Relaxed surfaces of SrBa2VNO4 (P21/c)

Miller indices refer to the conventional cell with roughly a = 7.2 Å, b = 7.2 Å, c = 11.6 Å, beta = 90.3°. A slab's termination, or an adsorbate's site, needn't be the most stable one. Unless it was free, the lattice is the bulk crystal's, which may come from another functional.

A (011) slab (16 Ba, 8 N, 32 O, 8 Sr and 8 V atoms), relaxed in RPBE with the first 42 atoms held:
72
Lattice="7.5328 0 0 -0.0892 13.8001 0 0 0 28.6667" pbc="T T F"
O 5.592 0.872 10.849
O 4.523 9.666 10.82
N 0.94 2.683 11.026
N 6.593 5.55 11.328
O 1.941 7.36 11.504
O 2.921 12.366 11.533
Ba 3.382 1.343 12.378
Sr 7.2 8.197 12.365
N 0.895 10.576 12.549
Ba 5.697 11.941 12.524
O 4.567 3.898 12.556
Ba 1.791 4.976 12.566
O 0.536 13.405 12.653
V 5.784 5.189 12.788
V 1.705 12.058 12.808
Ba 3.338 8.798 13.229
Sr 7.245 1.891 13.276
O 5.101 6.737 13.355
O 6.952 4.504 13.958
O 5.146 0.396 14.214
O 5.548 10.007 14.277
O 1.985 2.342 14.39
O 2.387 11.953 14.453
O 0.581 7.845 14.709
O 2.432 5.612 15.311
Ba 4.195 3.551 15.438
Sr 0.288 10.458 15.39
V 5.828 0.291 15.859
V 1.749 7.16 15.879
O 6.907 12.744 16.013
Ba 1.836 0.408 16.143
N 6.638 1.773 16.118
Ba 5.742 7.373 16.1
O 2.966 8.451 16.111
Sr 0.333 4.151 16.301
Ba 4.15 11.006 16.288
O 4.523 13.783 17.134
O 5.592 4.988 17.162
N 0.94 6.799 17.339
N 6.593 9.666 17.641
O 3.01 2.683 17.846
O 1.941 11.477 17.818
O 4.423 10.36 8.201
O 0.368 3.875 8.56
O 1.843 12.639 8.73
Ba 4.098 13.213 8.732
O 2.94 2.155 9.065
Sr 0.533 6.311 9.418
O 6.643 8.434 9.391
V 5.602 10.02 9.433
V 1.719 3.299 9.588
Ba 1.758 10.46 9.625
N 6.481 11.436 9.806
Ba 5.653 3.123 9.875
O 2.577 4.876 9.964
Sr 0.287 13.787 10.088
Ba 4.205 7.038 10.16
Ba 3.328 5.311 18.507
Sr 7.157 12.362 18.579
O 4.955 7.473 18.703
Ba 1.88 9.225 18.792
N 1.052 0.913 18.861
Ba 5.775 1.889 19.041
V 5.814 9.05 19.079
V 1.931 2.329 19.234
Sr 7 6.038 19.248
O 0.889 3.915 19.276
O 4.593 10.194 19.602
Ba 3.345 12.936 19.935
O 5.601 13.51 19.937
O 7.165 8.474 20.106
O 3.11 1.989 20.466

A (011) slab with H added as an adsorbate (16 Ba, 1 H, 8 N, 32 O, 8 Sr and 8 V atoms, net moment 1 μB), relaxed in RPBE with the first 54 atoms held:
73
Lattice="7.5328 0 0 -0.0892 13.8001 0 0 0 28.6667" pbc="T T F"
O 4.423 10.36 6.951
O 0.368 3.875 7.31
O 1.843 12.639 7.48
Ba 4.098 13.213 7.482
O 2.94 2.155 7.815
O 6.643 8.434 8.141
Sr 0.533 6.311 8.168
V 5.602 10.02 8.183
V 1.719 3.299 8.338
Ba 1.758 10.46 8.375
Ba 5.653 3.123 8.625
N 6.481 11.436 8.556
O 2.577 4.876 8.714
Sr 0.287 13.787 8.838
Ba 4.205 7.038 8.91
O 5.592 0.872 9.599
O 4.523 9.666 9.57
N 0.94 2.683 9.776
N 6.593 5.55 10.078
O 1.941 7.36 10.254
O 2.921 12.366 10.283
Ba 3.382 1.343 11.128
Sr 7.2 8.197 11.115
O 4.567 3.898 11.306
Ba 1.791 4.976 11.316
N 0.895 10.576 11.299
Ba 5.697 11.941 11.274
O 0.536 13.405 11.403
V 5.784 5.189 11.538
V 1.705 12.058 11.558
Sr 7.245 1.891 12.026
Ba 3.338 8.798 11.979
O 5.101 6.737 12.105
O 6.952 4.504 12.708
O 5.146 0.396 12.964
O 5.548 10.007 13.027
O 1.985 2.342 13.14
O 2.387 11.953 13.203
O 0.581 7.845 13.459
O 2.432 5.612 14.061
Sr 0.288 10.458 14.14
Ba 4.195 3.551 14.188
V 5.828 0.291 14.609
V 1.749 7.16 14.629
O 6.907 12.744 14.763
Ba 1.836 0.408 14.893
N 6.638 1.773 14.868
Ba 5.742 7.373 14.85
O 2.966 8.451 14.861
Ba 4.15 11.006 15.038
Sr 0.333 4.151 15.051
O 5.592 4.988 15.912
O 4.523 13.783 15.884
N 0.94 6.799 16.089
O 2.497 2.986 16.112
N 6.48 9.753 16.303
O 1.846 11.518 16.805
Sr 7.13 12.294 17.267
Ba 3.511 5.339 17.39
O 4.935 7.609 17.464
N 1.154 0.913 17.58
Ba 1.927 9.166 17.585
V 1.924 2.447 17.728
Ba 6.044 2.167 17.824
V 5.778 9.182 17.784
O 0.715 3.761 18.105
Sr 7.012 6.136 18.177
O 4.6 10.419 18.258
Ba 3.26 13.099 18.369
O 3.399 2.275 18.656
O 7.159 8.694 18.812
O 5.809 13.573 19.006
H 6.089 13.533 19.933

A (011) slab with H added as an adsorbate (16 Ba, 1 H, 8 N, 32 O, 8 Sr and 8 V atoms, net moment 1 μB), relaxed in RPBE with the first 54 atoms held:
73
Lattice="7.5328 0 0 -0.0892 13.8001 0 0 0 28.6667" pbc="T T F"
O 4.423 10.36 6.951
O 0.368 3.875 7.31
O 1.843 12.639 7.48
Ba 4.098 13.213 7.482
O 2.94 2.155 7.815
O 6.643 8.434 8.141
Sr 0.533 6.311 8.168
V 5.602 10.02 8.183
V 1.719 3.299 8.338
Ba 1.758 10.46 8.375
Ba 5.653 3.123 8.625
N 6.481 11.436 8.556
O 2.577 4.876 8.714
Sr 0.287 13.787 8.838
Ba 4.205 7.038 8.91
O 5.592 0.872 9.599
O 4.523 9.666 9.57
N 0.94 2.683 9.776
N 6.593 5.55 10.078
O 1.941 7.36 10.254
O 2.921 12.366 10.283
Ba 3.382 1.343 11.128
Sr 7.2 8.197 11.115
O 4.567 3.898 11.306
Ba 1.791 4.976 11.316
N 0.895 10.576 11.299
Ba 5.697 11.941 11.274
O 0.536 13.405 11.403
V 5.784 5.189 11.538
V 1.705 12.058 11.558
Sr 7.245 1.891 12.026
Ba 3.338 8.798 11.979
O 5.101 6.737 12.105
O 6.952 4.504 12.708
O 5.146 0.396 12.964
O 5.548 10.007 13.027
O 1.985 2.342 13.14
O 2.387 11.953 13.203
O 0.581 7.845 13.459
O 2.432 5.612 14.061
Sr 0.288 10.458 14.14
Ba 4.195 3.551 14.188
V 5.828 0.291 14.609
V 1.749 7.16 14.629
O 6.907 12.744 14.763
Ba 1.836 0.408 14.893
N 6.638 1.773 14.868
Ba 5.742 7.373 14.85
O 2.966 8.451 14.861
Ba 4.15 11.006 15.038
Sr 0.333 4.151 15.051
O 5.592 4.988 15.912
O 4.523 13.783 15.884
N 0.94 6.799 16.089
O 2.431 3.039 16.12
N 6.374 9.752 16.43
O 1.918 11.336 16.683
Ba 3.406 5.362 17.246
Sr 7.23 12.308 17.315
O 4.914 7.503 17.484
Ba 1.924 9.103 17.606
Ba 5.866 1.954 17.77
V 1.925 2.642 17.836
N 1.331 0.842 17.887
V 5.741 9.068 17.891
O 0.507 3.804 18.002
Sr 6.951 6.036 17.977
O 4.504 10.153 18.543
Ba 3.543 12.67 18.613
O 3.418 3.109 18.673
O 5.716 13.525 18.701
O 7.141 8.492 18.842
H 1.015 0.65 18.863

A (011) slab (16 Ba, 8 N, 32 O, 8 Sr and 8 V atoms), relaxed in RPBE with the first 54 atoms held:
72
Lattice="7.5328 0 0 -0.0892 13.8001 0 0 0 28.6667" pbc="T T F"
O 4.423 10.36 6.951
O 0.368 3.875 7.31
O 1.843 12.639 7.48
Ba 4.098 13.213 7.482
O 2.94 2.155 7.815
O 6.643 8.434 8.141
Sr 0.533 6.311 8.168
V 5.602 10.02 8.183
V 1.719 3.299 8.338
Ba 1.758 10.46 8.375
Ba 5.653 3.123 8.625
N 6.481 11.436 8.556
O 2.577 4.876 8.714
Sr 0.287 13.787 8.838
Ba 4.205 7.038 8.91
O 5.592 0.872 9.599
O 4.523 9.666 9.57
N 0.94 2.683 9.776
N 6.593 5.55 10.078
O 1.941 7.36 10.254
O 2.921 12.366 10.283
Ba 3.382 1.343 11.128
Sr 7.2 8.197 11.115
O 4.567 3.898 11.306
Ba 1.791 4.976 11.316
N 0.895 10.576 11.299
Ba 5.697 11.941 11.274
O 0.536 13.405 11.403
V 5.784 5.189 11.538
V 1.705 12.058 11.558
Sr 7.245 1.891 12.026
Ba 3.338 8.798 11.979
O 5.101 6.737 12.105
O 6.952 4.504 12.708
O 5.146 0.396 12.964
O 5.548 10.007 13.027
O 1.985 2.342 13.14
O 2.387 11.953 13.203
O 0.581 7.845 13.459
O 2.432 5.612 14.061
Sr 0.288 10.458 14.14
Ba 4.195 3.551 14.188
V 5.828 0.291 14.609
V 1.749 7.16 14.629
O 6.907 12.744 14.763
Ba 1.836 0.408 14.893
N 6.638 1.773 14.868
Ba 5.742 7.373 14.85
O 2.966 8.451 14.861
Ba 4.15 11.006 15.038
Sr 0.333 4.151 15.051
O 5.592 4.988 15.912
O 4.523 13.783 15.884
N 0.94 6.799 16.089
O 2.412 3.05 16.081
N 6.36 9.736 16.42
O 1.901 11.358 16.694
Ba 3.42 5.317 17.295
Sr 7.211 12.314 17.337
O 4.91 7.485 17.496
Ba 1.936 9.123 17.618
N 1.418 0.957 17.745
V 1.93 2.584 17.757
Ba 5.963 1.944 17.852
V 5.728 9.065 17.888
Sr 6.968 6.049 17.979
O 0.57 3.787 18.054
O 4.49 10.155 18.516
O 3.43 2.972 18.639
Ba 3.463 12.799 18.566
O 5.695 13.515 18.699
O 7.139 8.492 18.837
